Relaxed structures from a DFT study of Zr on Ru's site at the basal ⟨a⟩ edge dislocation in Ru (P63/mmc)

They can include metastable forms and reference structures, such as a clean host or a free molecule. Learned potentials proposed many of the starting structures, and made any amorphous part.

The defect in the dipole's cell (Ru743Zr), relaxed in PBEsol with the first 498 atoms held:
744
Lattice="41.8698 0 0 0.0729 25.5336 2.3305 0 0 9.3219" pbc="T T T"
Ru 9.901 5.577 0.554
Ru 4.471 1.298 0.74
Ru 15.733 1.311 0.733
Ru 7.262 1.406 0.698
Ru 10.095 1.443 0.69
Ru 12.938 1.419 0.696
Ru 4.173 5.471 0.749
Ru 16.022 5.474 0.738
Ru 7.103 5.578 0.681
Ru 13.245 5.621 0.669
Ru 24.102 0.865 0.804
Ru 21.319 1.009 0.784
Ru 1.676 1.15 0.764
Ru 18.534 1.159 0.763
Ru 29.698 4.915 0.788
Ru 26.981 4.971 0.786
Ru 24.264 5.072 0.781
Ru 37.849 5.077 0.781
Ru 21.541 5.201 0.775
Ru 40.57 5.202 0.775
Ru 1.43 5.335 0.768
Ru 18.815 5.339 0.767
Ru 8.628 3.496 1.405
Ru 11.547 3.532 1.365
Ru 0.19 3.17 1.537
Ru 20.036 3.173 1.536
Ru 2.963 3.311 1.514
Ru 17.249 3.324 1.504
Ru 5.788 3.47 1.456
Ru 14.428 3.473 1.461
Ru 31.063 7.032 1.546
Ru 25.691 7.139 1.548
Ru 28.376 7.061 1.546
Ru 33.751 7.065 1.547
Ru 36.436 7.144 1.549
Ru 25.809 11.398 1.529
Ru 23.187 11.537 1.545
Ru 23.345 15.846 1.531
Ru 25.554 2.906 1.566
Ru 22.799 3.031 1.552
Ru 23.013 7.254 1.551
Ru 39.115 7.257 1.551
Ru 20.35 7.39 1.56
Ru 41.782 7.389 1.557
Ru 2.553 7.53 1.575
Ru 17.712 7.539 1.58
Ru 5.15 7.698 1.622
Ru 15.136 7.723 1.636
Ru 20.576 11.691 1.563
Ru 41.578 11.687 1.561
Ru 2.316 11.837 1.58
Ru 17.971 11.848 1.583
Ru 4.92 11.984 1.602
Ru 15.368 11.998 1.605
Ru 7.533 12.089 1.621
Ru 10.146 12.115 1.636
Ru 12.755 12.094 1.623
Ru 20.738 16.004 1.55
Ru 2.19 16.139 1.56
Ru 18.112 16.15 1.561
Ru 4.835 16.262 1.568
Ru 7.493 16.35 1.574
Ru 15.468 16.273 1.569
Ru 10.153 16.38 1.577
Ru 12.812 16.356 1.575
Ru 7.663 7.888 1.708
Ru 12.62 7.874 1.74
Ru 10.159 7.818 1.769
Ru 11.422 5.6 2.842
Ru 8.68 5.588 2.918
Ru 8.665 1.425 3.028
Ru 11.523 1.447 3.008
Ru 14.332 1.374 3.049
Ru 5.598 5.536 3.048
Ru 22.711 0.936 3.125
Ru 19.927 1.083 3.104
Ru 3.072 1.224 3.084
Ru 17.135 1.235 3.081
Ru 5.876 1.366 3.051
Ru 28.34 4.937 3.118
Ru 31.057 4.91 3.119
Ru 25.622 5.018 3.114
Ru 36.492 5.023 3.114
Ru 22.904 5.135 3.109
Ru 39.209 5.138 3.109
Ru 0.062 5.268 3.103
Ru 20.179 5.269 3.102
Ru 2.804 5.402 3.094
Ru 17.424 5.408 3.087
Ru 14.637 5.551 3.055
Ru 28.409 9.181 3.082
Ru 31.069 9.156 3.08
Ru 33.728 9.185 3.083
Ru 25.753 9.265 3.088
Ru 36.386 9.271 3.089
Ru 23.11 9.389 3.096
Ru 39.031 9.393 3.096
Ru 20.483 9.535 3.108
Ru 41.662 9.532 3.106
Ru 2.405 9.682 3.123
Ru 17.877 9.694 3.126
Ru 23.251 13.691 3.074
Ru 20.646 13.848 3.094
Ru 2.259 13.991 3.11
Ru 18.035 14.002 3.112
Ru 4.883 14.128 3.126
Ru 15.413 14.139 3.127
Ru 7.516 14.218 3.138
Ru 12.781 14.225 3.141
Ru 10.149 14.255 3.145
Ru 20.871 18.149 3.099
Ru 18.208 18.285 3.106
Ru 4.784 18.389 3.108
Ru 15.529 18.399 3.109
Ru 7.47 18.469 3.11
Ru 10.157 18.503 3.111
Ru 12.845 18.476 3.11
Ru 21.185 22.365 3.122
Ru 18.419 22.509 3.104
Ru 4.67 22.621 3.091
Ru 15.664 22.633 3.09
Ru 7.418 22.709 3.08
Ru 10.166 22.745 3.076
Ru 12.916 22.717 3.08
Ru 4.992 9.849 3.151
Ru 15.295 9.866 3.158
Ru 7.577 9.971 3.202
Ru 10.145 9.992 3.228
Ru 12.716 9.982 3.209
Ru 10.095 3.496 3.707
Ru 12.965 3.523 3.729
Ru 4.374 3.387 3.818
Ru 15.847 3.402 3.819
Ru 7.219 3.535 3.766
Ru 6.004 24.78 3.836
Ru 14.339 24.794 3.835
Ru 8.776 24.852 3.818
Ru 11.563 24.857 3.816
Ru 26.929 2.857 3.902
Ru 24.178 2.965 3.89
Ru 21.42 3.101 3.875
Ru 40.679 3.101 3.876
Ru 1.574 3.241 3.858
Ru 18.645 3.248 3.851
Ru 29.719 7.038 3.877
Ru 32.407 7.041 3.877
Ru 27.032 7.095 3.877
Ru 35.094 7.098 3.878
Ru 24.351 7.192 3.88
Ru 37.776 7.198 3.88
Ru 21.679 7.32 3.885
Ru 40.451 7.322 3.884
Ru 1.236 7.458 3.894
Ru 19.028 7.463 3.896
Ru 3.858 7.61 3.922
Ru 16.419 7.627 3.931
Ru 27.124 11.348 3.852
Ru 24.496 11.463 3.868
Ru 21.881 11.614 3.884
Ru 1.012 11.762 3.901
Ru 19.273 11.769 3.903
Ru 3.618 11.914 3.922
Ru 16.671 11.926 3.925
Ru 6.225 12.043 3.942
Ru 14.065 12.057 3.946
Ru 22.046 15.927 3.871
Ru 19.427 16.079 3.886
Ru 3.511 16.205 3.895
Ru 16.792 16.215 3.895
Ru 6.163 16.311 3.901
Ru 14.141 16.321 3.902
Ru 8.823 16.374 3.906
Ru 11.482 16.376 3.906
Ru 22.414 20.2 3.89
Ru 19.677 20.339 3.882
Ru 3.369 20.455 3.876
Ru 16.955 20.466 3.876
Ru 6.086 20.557 3.871
Ru 8.803 20.618 3.868
Ru 11.521 20.618 3.868
Ru 14.239 20.567 3.871
Ru 22.684 24.381 3.895
Ru 19.899 24.53 3.872
Ru 3.228 24.663 3.855
Ru 17.116 24.674 3.852
Ru 6.408 7.809 3.983
Ru 13.884 7.835 4.021
Ru 8.841 12.116 3.961
Ru 11.449 12.112 3.962
Ru 8.9 7.882 4.086
Ru 11.399 7.853 4.086
Ru 10.269 5.571 5.209
Ru 13.051 5.58 5.301
Ru 21.319 1.009 5.445
Ru 1.677 1.151 5.426
Ru 18.533 1.158 5.423
Ru 4.471 1.296 5.399
Ru 15.732 1.314 5.398
Ru 7.263 1.408 5.362
Ru 10.099 1.441 5.35
Ru 12.938 1.415 5.354
Ru 29.699 4.918 5.45
Ru 26.981 4.971 5.446
Ru 24.264 5.072 5.442
Ru 37.85 5.078 5.442
Ru 21.542 5.2 5.436
Ru 40.57 5.203 5.437
Ru 1.424 5.335 5.429
Ru 18.805 5.34 5.428
Ru 4.2 5.466 5.408
Ru 16.055 5.485 5.403
Ru 6.974 5.611 5.356
Ru 27.08 9.217 5.416
Ru 29.738 9.161 5.411
Ru 32.398 9.161 5.412
Ru 35.058 9.222 5.416
Ru 24.429 9.324 5.422
Ru 37.711 9.328 5.423
Ru 21.794 9.461 5.431
Ru 40.349 9.462 5.431
Ru 1.101 9.605 5.444
Ru 19.177 9.613 5.447
Ru 24.552 13.614 5.393
Ru 21.949 13.77 5.415
Ru 0.951 13.918 5.433
Ru 19.341 13.926 5.434
Ru 3.57 14.062 5.449
Ru 22.193 18.076 5.422
Ru 19.542 18.219 5.433
Ru 3.444 18.335 5.437
Ru 16.87 18.346 5.438
Ru 6.126 18.435 5.439
Ru 14.188 18.442 5.44
Ru 8.813 18.493 5.441
Ru 11.502 18.498 5.441
Ru 19.799 22.439 5.442
Ru 3.295 22.563 5.428
Ru 17.041 22.574 5.428
Ru 6.044 22.671 5.416
Ru 8.793 22.734 5.408
Ru 11.54 22.739 5.406
Ru 14.29 22.681 5.415
Ru 24.102 0.865 5.465
Ru 3.703 9.761 5.466
Ru 16.585 9.782 5.469
Ru 6.28 9.925 5.505
Ru 14.003 9.938 5.516
Ru 16.725 14.076 5.45
Ru 6.198 14.183 5.463
Ru 8.833 14.246 5.474
Ru 14.098 14.19 5.466
Ru 11.465 14.251 5.474
Ru 22.573 22.291 5.466
Ru 8.864 9.995 5.552
Ru 11.425 9.997 5.553
Ru 8.654 3.524 6.037
Ru 5.778 3.46 6.131
Ru 11.563 3.492 6.06
Ru 14.411 3.491 6.104
Ru 10.173 24.868 6.145
Ru 25.555 2.905 6.227
Ru 22.8 3.03 6.213
Ru 0.189 3.17 6.199
Ru 20.034 3.174 6.195
Ru 2.968 3.313 6.171
Ru 17.253 3.323 6.17
Ru 31.063 7.032 6.207
Ru 25.691 7.139 6.209
Ru 28.375 7.061 6.207
Ru 33.75 7.065 6.208
Ru 36.436 7.144 6.209
Ru 23.013 7.254 6.212
Ru 39.115 7.258 6.212
Ru 20.35 7.39 6.219
Ru 41.782 7.389 6.219
Ru 2.556 7.528 6.234
Ru 17.717 7.541 6.242
Ru 25.809 11.4 6.19
Ru 23.187 11.538 6.206
Ru 20.576 11.691 6.224
Ru 41.578 11.687 6.222
Ru 2.316 11.837 6.241
Ru 17.971 11.849 6.244
Ru 23.345 15.846 6.192
Ru 20.739 16.005 6.21
Ru 2.19 16.139 6.221
Ru 18.112 16.15 6.222
Ru 4.835 16.262 6.229
Ru 7.493 16.349 6.235
Ru 15.468 16.273 6.23
Ru 10.152 16.38 6.238
Ru 12.812 16.356 6.235
Ru 21.04 20.27 6.215
Ru 18.316 20.404 6.209
Ru 4.727 20.509 6.204
Ru 15.597 20.52 6.204
Ru 7.445 20.594 6.2
Ru 10.162 20.626 6.198
Ru 12.879 20.6 6.2
Ru 24.083 24.305 6.236
Ru 21.291 24.456 6.213
Ru 1.84 24.595 6.194
Ru 18.507 24.604 6.193
Ru 4.617 24.726 6.174
Ru 15.727 24.736 6.174
Ru 7.388 24.823 6.159
Ru 12.949 24.831 6.153
Ru 5.148 7.696 6.282
Ru 15.139 7.734 6.302
Ru 4.92 11.984 6.263
Ru 15.369 11.998 6.266
Ru 7.533 12.088 6.28
Ru 10.145 12.115 6.297
Ru 12.755 12.094 6.286
Ru 10.139 7.82 6.431
Ru 7.669 7.877 6.381
Ru 12.633 7.89 6.387
Ru 8.727 5.606 7.514
Ru 11.46 5.591 7.553
Ru 3.073 1.223 7.745
Ru 17.135 1.237 7.741
Ru 5.872 1.363 7.715
Ru 8.673 1.441 7.674
Ru 11.529 1.432 7.689
Ru 14.325 1.382 7.705
Ru 5.578 5.539 7.727
Ru 14.614 5.551 7.693
Ru 28.409 9.181 7.743
Ru 31.068 9.156 7.74
Ru 33.728 9.184 7.744
Ru 25.753 9.266 7.749
Ru 23.251 13.691 7.735
Ru 7.418 22.709 7.742
Ru 10.167 22.744 7.737
Ru 12.915 22.716 7.74
Ru 22.712 0.935 7.785
Ru 19.926 1.083 7.765
Ru 28.34 4.937 7.779
Ru 31.057 4.91 7.78
Ru 25.622 5.018 7.775
Ru 36.492 5.023 7.775
Ru 22.904 5.135 7.77
Ru 39.209 5.138 7.77
Ru 0.06 5.268 7.764
Ru 20.178 5.269 7.763
Ru 2.807 5.401 7.752
Ru 17.427 5.41 7.752
Ru 36.386 9.271 7.75
Ru 23.109 9.389 7.757
Ru 39.031 9.393 7.757
Ru 20.483 9.535 7.768
Ru 41.662 9.532 7.768
Ru 2.405 9.682 7.783
Ru 17.878 9.694 7.788
Ru 4.992 9.846 7.812
Ru 15.296 9.871 7.82
Ru 20.646 13.849 7.755
Ru 2.259 13.991 7.771
Ru 18.035 14.002 7.772
Ru 4.883 14.127 7.786
Ru 15.413 14.14 7.789
Ru 7.516 14.219 7.8
Ru 12.781 14.225 7.801
Ru 10.149 14.255 7.806
Ru 20.871 18.149 7.758
Ru 18.207 18.285 7.767
Ru 4.785 18.389 7.769
Ru 15.53 18.399 7.77
Ru 7.469 18.47 7.771
Ru 10.158 18.503 7.772
Ru 12.845 18.476 7.771
Ru 21.182 22.366 7.782
Ru 18.419 22.508 7.765
Ru 4.671 22.622 7.751
Ru 15.664 22.633 7.752
Ru 7.572 9.978 7.861
Ru 10.147 9.992 7.889
Ru 12.711 9.979 7.872
Ru 7.233 3.523 8.403
Ru 10.09 3.501 8.373
Ru 12.978 3.547 8.415
Ru 21.419 3.101 8.536
Ru 40.678 3.101 8.538
Ru 1.576 3.241 8.517
Ru 18.647 3.249 8.515
Ru 4.365 3.387 8.488
Ru 15.836 3.402 8.469
Ru 29.719 7.039 8.538
Ru 32.407 7.04 8.538
Ru 27.032 7.094 8.539
Ru 35.094 7.1 8.539
Ru 24.351 7.193 8.541
Ru 37.776 7.197 8.541
Ru 21.679 7.32 8.545
Ru 40.451 7.322 8.545
Ru 27.124 11.346 8.514
Ru 24.496 11.464 8.529
Ru 21.881 11.613 8.545
Ru 22.045 15.927 8.533
Ru 19.428 16.078 8.547
Ru 19.678 20.338 8.543
Ru 3.37 20.455 8.537
Ru 16.956 20.466 8.537
Ru 6.086 20.557 8.532
Ru 8.803 20.615 8.529
Ru 11.521 20.622 8.529
Ru 14.238 20.566 8.532
Ru 19.899 24.531 8.533
Ru 3.229 24.663 8.515
Ru 17.116 24.675 8.513
Ru 6.003 24.781 8.498
Ru 8.778 24.85 8.479
Ru 14.338 24.793 8.495
Ru 11.565 24.858 8.479
Ru 26.929 2.857 8.563
Ru 24.178 2.964 8.551
Ru 1.237 7.458 8.554
Ru 19.03 7.463 8.559
Ru 3.858 7.607 8.583
Ru 16.42 7.631 8.595
Ru 1.012 11.762 8.562
Ru 19.273 11.769 8.564
Ru 3.618 11.912 8.583
Ru 16.671 11.928 8.587
Ru 6.224 12.047 8.604
Ru 8.841 12.112 8.62
Ru 11.449 12.118 8.625
Ru 14.064 12.053 8.607
Ru 3.511 16.204 8.556
Ru 16.792 16.216 8.557
Ru 6.163 16.312 8.562
Ru 14.141 16.32 8.564
Ru 8.823 16.373 8.567
Ru 11.483 16.377 8.567
Ru 22.405 20.2 8.551
Ru 22.684 24.38 8.554
Ru 6.411 7.811 8.66
Ru 13.888 7.837 8.66
Ru 8.905 7.877 8.739
Ru 11.405 7.865 8.753
Ru 27.08 9.218 10.076
Ru 29.738 9.159 10.072
Ru 32.398 9.162 10.073
Ru 35.058 9.221 10.077
Ru 24.429 9.323 10.083
Ru 37.71 9.328 10.084
Ru 21.794 9.461 10.093
Ru 40.349 9.461 10.092
Ru 1.102 9.605 10.105
Ru 19.177 9.613 10.107
Ru 3.701 9.763 10.126
Ru 16.581 9.779 10.133
Ru 24.551 13.611 10.053
Ru 21.949 13.771 10.076
Ru 0.951 13.918 10.094
Ru 19.341 13.926 10.095
Ru 3.57 14.063 10.11
Ru 16.725 14.075 10.112
Ru 6.198 14.181 10.124
Ru 8.833 14.248 10.134
Ru 11.465 14.249 10.136
Ru 14.098 14.192 10.126
Ru 22.192 18.076 10.081
Ru 19.542 18.219 10.095
Ru 3.444 18.335 10.098
Ru 16.87 18.346 10.099
Ru 6.126 18.434 10.101
Ru 14.188 18.444 10.101
Ru 8.813 18.495 10.102
Ru 11.502 18.497 10.102
Ru 22.571 22.291 10.124
Ru 19.8 22.439 10.104
Ru 3.295 22.563 10.089
Ru 17.041 22.575 10.089
Ru 6.044 22.671 10.077
Ru 8.793 22.735 10.068
Ru 11.541 22.739 10.069
Ru 14.289 22.68 10.076
Ru 6.283 9.923 10.167
Ru 14.004 9.938 10.177
Ru 8.863 10.001 10.21
Ru 11.424 9.991 10.218
Ru 4.617 24.724 10.837
Ru 15.725 24.739 10.833
Ru 7.392 24.823 10.816
Ru 12.953 24.833 10.817
Ru 10.167 24.869 10.807
Ru 21.041 20.27 10.877
Ru 18.316 20.404 10.87
Ru 4.728 20.509 10.865
Ru 15.597 20.52 10.865
Ru 7.445 20.593 10.861
Ru 10.162 20.626 10.859
Ru 12.88 20.6 10.861
Ru 24.082 24.303 10.898
Ru 21.292 24.456 10.874
Ru 1.84 24.595 10.855
Ru 18.506 24.604 10.854
Ru 29.639 0.692 0.836
Ru 32.431 0.677 0.836
Ru 35.206 0.741 0.819
Ru 26.87 0.756 0.821
Ru 37.989 0.869 0.801
Ru 40.766 1.008 0.784
Ru 32.417 4.918 0.789
Ru 35.132 4.976 0.786
Ru 31.087 15.539 1.433
Ru 33.658 15.538 1.44
Ru 28.44 11.312 1.518
Ru 31.073 11.279 1.512
Ru 33.707 11.311 1.517
Ru 36.341 11.397 1.53
Ru 38.965 11.535 1.545
Ru 28.515 15.552 1.459
Ru 25.932 15.677 1.503
Ru 36.245 15.661 1.501
Ru 38.828 15.842 1.534
Ru 28.299 2.826 1.576
Ru 31.049 2.795 1.58
Ru 33.797 2.812 1.577
Ru 36.544 2.909 1.566
Ru 39.298 3.032 1.553
Ru 41.435 15.998 1.551
Ru 28.616 17.65 2.933
Ru 33.59 17.605 2.888
Ru 31.124 17.724 2.899
Ru 28.468 13.44 3.037
Ru 31.081 13.415 3.023
Ru 33.693 13.438 3.035
Ru 26.103 17.824 3.032
Ru 36.105 17.802 3.03
Ru 25.486 0.808 3.142
Ru 36.597 0.8 3.141
Ru 39.376 0.935 3.124
Ru 0.286 1.079 3.105
Ru 33.774 4.942 3.116
Ru 25.855 13.543 3.053
Ru 36.309 13.537 3.054
Ru 38.913 13.685 3.074
Ru 41.518 13.842 3.094
Ru 23.512 17.998 3.08
Ru 38.683 17.995 3.078
Ru 41.319 18.142 3.099
Ru 2.108 18.274 3.106
Ru 23.958 22.217 3.148
Ru 38.249 22.222 3.143
Ru 41.033 22.362 3.12
Ru 1.918 22.499 3.104
Ru 28.257 0.715 3.161
Ru 31.041 0.672 3.172
Ru 33.817 0.7 3.159
Ru 26.761 22.067 3.194
Ru 32.45 22.063 3.244
Ru 35.461 22.086 3.184
Ru 29.61 22.046 3.264
Ru 29.757 11.285 3.843
Ru 32.39 11.285 3.844
Ru 29.805 15.533 3.768
Ru 32.365 15.529 3.771
Ru 27.225 15.606 3.812
Ru 34.956 15.594 3.805
Ru 29.676 2.802 3.909
Ru 32.424 2.799 3.91
Ru 35.17 2.859 3.901
Ru 37.921 2.967 3.889
Ru 35.025 11.35 3.853
Ru 37.655 11.462 3.869
Ru 40.273 11.61 3.884
Ru 24.645 15.764 3.85
Ru 37.537 15.751 3.851
Ru 40.13 15.921 3.873
Ru 0.877 16.07 3.886
Ru 37.074 20.048 3.913
Ru 25.164 20.059 3.914
Ru 39.797 20.196 3.885
Ru 0.652 20.33 3.882
Ru 25.472 24.235 3.921
Ru 36.749 24.244 3.923
Ru 39.54 24.381 3.892
Ru 0.45 24.524 3.873
Zr 33.963 19.935 4.047
Ru 28.027 19.952 3.981
Ru 28.25 24.136 3.956
Ru 31.076 24.118 3.973
Ru 33.928 24.097 3.956
Ru 30.865 19.953 4.111
Ru 29.859 17.65 5.229
Ru 32.369 17.66 5.245
Ru 27.363 17.719 5.324
Ru 40.766 1.008 5.444
Ru 32.416 4.92 5.449
Ru 35.133 4.975 5.447
Ru 29.774 13.416 5.357
Ru 32.385 13.416 5.356
Ru 27.158 13.484 5.374
Ru 35.003 13.476 5.375
Ru 37.612 13.609 5.394
Ru 40.214 13.765 5.415
Ru 34.871 17.651 5.35
Ru 24.812 17.915 5.39
Ru 37.384 17.92 5.394
Ru 39.997 18.07 5.425
Ru 0.774 18.21 5.433
Ru 0.54 22.432 5.441
Ru 29.643 0.687 5.496
Ru 32.434 0.682 5.5
Ru 35.207 0.745 5.482
Ru 26.87 0.754 5.481
Ru 37.987 0.866 5.463
Ru 25.36 22.141 5.498
Ru 36.836 22.133 5.488
Ru 39.644 22.29 5.462
Ru 28.197 22.02 5.563
Ru 31.088 22.031 5.602
Ru 33.961 22.039 5.608
Ru 31.084 15.531 6.094
Ru 33.654 15.538 6.118
Ru 28.515 15.553 6.119
Ru 28.3 2.827 6.236
Ru 31.049 2.792 6.24
Ru 33.797 2.823 6.237
Ru 36.545 2.907 6.226
Ru 39.298 3.033 6.213
Ru 28.44 11.313 6.178
Ru 31.074 11.277 6.173
Ru 33.706 11.312 6.179
Ru 36.341 11.397 6.191
Ru 38.966 11.536 6.207
Ru 25.933 15.679 6.164
Ru 36.251 15.651 6.168
Ru 38.831 15.842 6.195
Ru 41.435 15.998 6.211
Ru 23.784 20.127 6.229
Ru 38.418 20.129 6.226
Ru 41.165 20.264 6.216
Ru 2.011 20.394 6.209
Ru 38.139 24.301 6.233
Ru 40.931 24.453 6.213
Ru 26.562 19.991 6.267
Ru 35.706 19.962 6.288
Ru 29.672 24.104 6.289
Ru 32.51 24.103 6.304
Ru 26.867 24.173 6.269
Ru 35.349 24.179 6.262
Ru 29.631 19.95 6.426
Ru 32.311 19.905 6.533
Ru 31.114 17.729 7.533
Ru 28.613 17.642 7.606
Ru 33.574 17.657 7.594
Ru 28.467 13.438 7.698
Ru 31.079 13.416 7.683
Ru 33.692 13.438 7.699
Ru 25.855 13.543 7.714
Ru 36.308 13.534 7.716
Ru 38.913 13.686 7.736
Ru 26.102 17.825 7.691
Ru 36.102 17.798 7.686
Ru 23.51 17.998 7.741
Ru 38.681 17.997 7.742
Ru 28.258 0.717 7.821
Ru 31.037 0.672 7.828
Ru 33.822 0.703 7.82
Ru 25.484 0.808 7.804
Ru 36.595 0.803 7.802
Ru 39.377 0.937 7.783
Ru 0.285 1.079 7.766
Ru 33.774 4.939 7.778
Ru 41.518 13.842 7.755
Ru 41.317 18.142 7.759
Ru 2.109 18.274 7.767
Ru 35.427 22.059 7.85
Ru 23.956 22.218 7.807
Ru 38.249 22.216 7.808
Ru 41.03 22.362 7.78
Ru 1.919 22.5 7.765
Ru 29.593 22.047 7.915
Ru 32.525 22.01 7.941
Ru 26.768 22.064 7.858
Ru 29.803 15.526 8.435
Ru 32.363 15.537 8.422
Ru 37.921 2.968 8.55
Ru 29.757 11.284 8.505
Ru 32.389 11.286 8.505
Ru 35.024 11.345 8.515
Ru 37.655 11.465 8.529
Ru 40.273 11.61 8.545
Ru 27.223 15.603 8.472
Ru 34.951 15.591 8.465
Ru 24.643 15.764 8.512
Ru 37.535 15.755 8.512
Ru 40.129 15.922 8.534
Ru 0.877 16.07 8.548
Ru 39.804 20.195 8.549
Ru 0.652 20.33 8.542
Ru 0.449 24.524 8.534
Ru 29.676 2.803 8.569
Ru 32.424 2.799 8.57
Ru 35.17 2.858 8.563
Ru 34.201 19.923 8.638
Ru 28.045 19.954 8.649
Ru 25.156 20.058 8.574
Ru 37.018 20.06 8.58
Ru 28.252 24.137 8.617
Ru 31.089 24.096 8.623
Ru 33.938 24.112 8.623
Ru 25.473 24.234 8.581
Ru 36.739 24.23 8.578
Ru 39.54 24.379 8.553
Ru 30.83 19.964 8.77
Ru 29.852 17.652 9.902
Ru 32.359 17.658 9.905
Ru 29.774 13.417 10.019
Ru 32.382 13.415 10.015
Ru 27.158 13.483 10.035
Ru 35.003 13.48 10.035
Ru 27.36 17.714 9.978
Ru 34.845 17.699 9.97
Ru 37.612 13.608 10.055
Ru 40.214 13.766 10.076
Ru 24.81 17.916 10.053
Ru 37.389 17.906 10.055
Ru 39.995 18.072 10.084
Ru 0.775 18.209 10.094
Ru 39.641 22.289 10.122
Ru 0.54 22.432 10.102
Ru 28.202 22.025 10.229
Ru 25.358 22.141 10.158
Ru 36.843 22.15 10.159
Ru 31.06 22.048 10.257
Ru 33.962 21.962 10.253
Ru 26.562 19.992 10.925
Ru 35.676 19.958 10.894
Ru 23.784 20.128 10.89
Ru 38.411 20.128 10.882
Ru 41.165 20.264 10.876
Ru 2.011 20.394 10.87
Ru 32.532 24.11 10.939
Ru 26.868 24.175 10.93
Ru 35.323 24.163 10.916
Ru 38.144 24.309 10.894
Ru 40.929 24.453 10.874
Ru 32.319 19.922 11.037
Ru 29.662 24.115 10.955
Ru 29.629 19.953 11.088
